Relaxed crystal structures

CsIOF4 (Pnma), relaxed in r2SCAN:
{"group": "Pnma", "cell": {"a": 6.166, "b": 6.057, "c": 15.399}, "sites": [["Cs", "4c", 0.2147, 0.25, 0.102], ["I", "4c", 0.2278, 0.25, 0.8378], ["O", "4c", 0.4877, 0.25, 0.6012], ["F", "8d", 0.098, 0.0162, 0.7613], ["F", "8d", 0.1529, 0.5207, 0.4159]]}
